Relaxed structures from a DFT study of F on C's site next to N on C's site in SiC (P63mc); 4H polytype, on the hexagonal site of C and the quasi-cubic site of C

They can include metastable forms, forms that only their symmetry keeps from distorting, and reference structures, such as a clean host or a free molecule. Many lattices were held, and may come from another functional. Learned potentials proposed many of the starting structures, and made any amorphous part.

A supercell with the defect (78 C, 1 F, 1 N and 80 Si atoms, charge +1, net moment 1 μB), relaxed in HSE06:
160
Lattice="-6.1558 10.6622 0 7.6948 -2.6655 -10.0772 -12.3116 -5.3311 0" pbc="T T T"
Si -4.617 -2.656 -10.064
Si -1.529 -2.664 -10.054
Si 0.008 -0.012 -10.05
Si -1.542 2.659 -10.057
Si -6.184 0.001 -10.038
Si -3.09 0.006 -10.024
Si -4.63 2.685 -10.036
C -6.165 -5.316 -8.214
C -3.065 -5.319 -8.212
C -7.698 -2.663 -8.188
C -4.62 -2.664 -8.172
C -1.532 -2.666 -8.167
C 1.538 -2.667 -8.187
C 4.599 -2.659 -8.225
C -9.235 -0.01 -8.207
C -6.167 -0.006 -8.158
C 0.006 -0.005 -8.166
C 3.078 0 -8.192
C -10.773 2.678 -8.175
C -7.679 2.668 -8.211
C -4.613 2.679 -8.157
C -1.539 2.669 -8.169
C 1.536 2.665 -8.191
C -6.153 5.332 -8.188
C -3.076 5.33 -8.185
C -0.003 5.314 -8.223
C -3.082 0.005 -8.145
Si -4.616 -6.163 -7.682
Si 0.002 -3.556 -7.551
Si -6.161 -3.543 -7.564
Si -3.077 -3.547 -7.56
Si 1.542 -0.893 -7.552
Si 4.612 -0.89 -7.585
Si -9.195 1.758 -7.619
Si 3.074 1.777 -7.562
Si -7.687 4.439 -7.577
Si -1.539 4.443 -7.551
Si 1.535 4.441 -7.57
Si -3.085 7.107 -7.565
Si -0.05 7.082 -7.646
Si -7.701 -0.893 -7.548
Si -4.62 -0.888 -7.536
Si -1.538 -0.889 -7.54
Si -6.149 1.776 -7.55
Si -3.076 1.783 -7.533
Si 0 1.776 -7.55
Si -4.614 4.449 -7.544
C -12.352 1.779 -5.777
N -10.776 4.497 -5.838
C -7.677 -6.223 -5.684
C -9.234 -3.553 -5.665
C -6.151 -3.569 -5.664
C -3.093 -3.588 -5.657
C -10.772 -0.879 -5.672
C -7.702 -0.885 -5.655
C 1.546 -0.893 -5.659
C -9.225 1.789 -5.721
C -6.157 1.774 -5.656
C 0.002 1.777 -5.656
C -7.714 4.43 -5.677
C -4.618 4.447 -5.653
C -1.524 4.462 -5.652
C -6.159 7.1 -5.658
C -3.079 7.112 -5.666
C -4.616 -0.898 -5.645
C -1.54 -0.903 -5.648
C -3.071 1.783 -5.643
Si -10.8 2.689 -5.536
Si -1.548 8.001 -5.051
Si -6.183 -5.323 -5.048
Si -10.772 -2.66 -5.041
Si -7.701 -2.665 -5.034
Si -4.616 -2.673 -5.026
Si -1.54 -2.682 -5.033
Si -12.288 0.028 -5.038
Si -9.244 0.004 -5.033
Si -6.153 -0.005 -5.03
Si -3.072 0 -5.029
Si 0.003 -0.004 -5.037
Si 3.078 0.004 -5.041
Si -7.686 2.662 -5.034
Si -4.612 2.668 -5.03
Si -1.528 2.679 -5.031
Si -9.221 5.313 -5.042
Si -6.156 5.328 -5.035
Si -3.072 5.338 -5.032
Si -4.62 7.994 -5.037
F -10.963 3.037 -3.975
C -9.236 -5.329 -3.154
C -10.766 -2.652 -3.152
C -7.686 -2.671 -3.15
C -9.212 0.007 -3.151
C -7.662 2.634 -3.154
C -13.877 2.673 -3.159
C -9.294 5.187 -3.159
C -12.307 5.299 -3.163
C -6.162 5.312 -3.152
C -4.633 7.99 -3.15
C -4.61 -2.701 -3.144
C -6.132 -0.021 -3.146
C -3.064 -0.003 -3.144
C -0.001 -0.007 -3.15
C -12.236 0.113 -3.146
C -4.601 2.663 -3.145
C -1.513 2.698 -3.144
C -3.064 5.34 -3.145
C -7.714 7.954 -3.148
Si -10.775 -4.436 -2.529
Si -7.695 -4.445 -2.526
Si -9.225 -1.768 -2.524
Si -6.142 -1.794 -2.517
Si -3.079 -1.791 -2.523
Si -12.276 -1.713 -2.528
Si -13.829 0.91 -2.515
Si -7.664 0.865 -2.519
Si -4.605 0.885 -2.523
Si -1.526 0.903 -2.527
Si -6.145 3.54 -2.518
Si -15.409 3.555 -2.525
Si -3.067 3.564 -2.524
Si -10.773 6.174 -2.51
Si -7.724 6.156 -2.53
Si -4.619 6.214 -2.523
Si -6.17 8.869 -2.525
Si -10.639 1.033 -2.404
Si -9.236 3.351 -2.409
Si -12.435 3.571 -2.374
C -10.77 -4.437 -0.63
C -12.304 -1.758 -0.632
C -9.224 -1.766 -0.628
C -6.15 -1.781 -0.622
C -13.847 0.901 -0.615
C -7.69 0.886 -0.618
C -4.619 0.891 -0.632
C -1.536 0.895 -0.629
C -6.158 3.546 -0.622
C -15.4 3.552 -0.628
C -3.08 3.561 -0.629
C -13.846 6.227 -0.631
C -10.776 6.205 -0.615
C -7.707 6.198 -0.637
C -4.623 6.214 -0.629
C -9.237 8.88 -0.632
C -6.164 8.883 -0.626
C -10.765 0.893 -0.543
C -9.229 3.546 -0.549
C -12.354 3.578 -0.518
Si -10.763 -2.651 -0.031
Si -7.691 -2.661 -0.005
Si -6.153 -0.004 -0.002
Si -3.087 0.001 -0.03
Si 0 0.003 -0.027
Si -4.618 2.664 -0.008
Si -1.541 2.68 -0.035
Si -15.382 5.331 -0.022
Si -6.162 5.321 -0.007
Si -3.079 5.335 -0.006
Si -10.772 7.989 -0.002
Si -7.704 7.978 -0.029
Si -4.625 7.988 -0.017
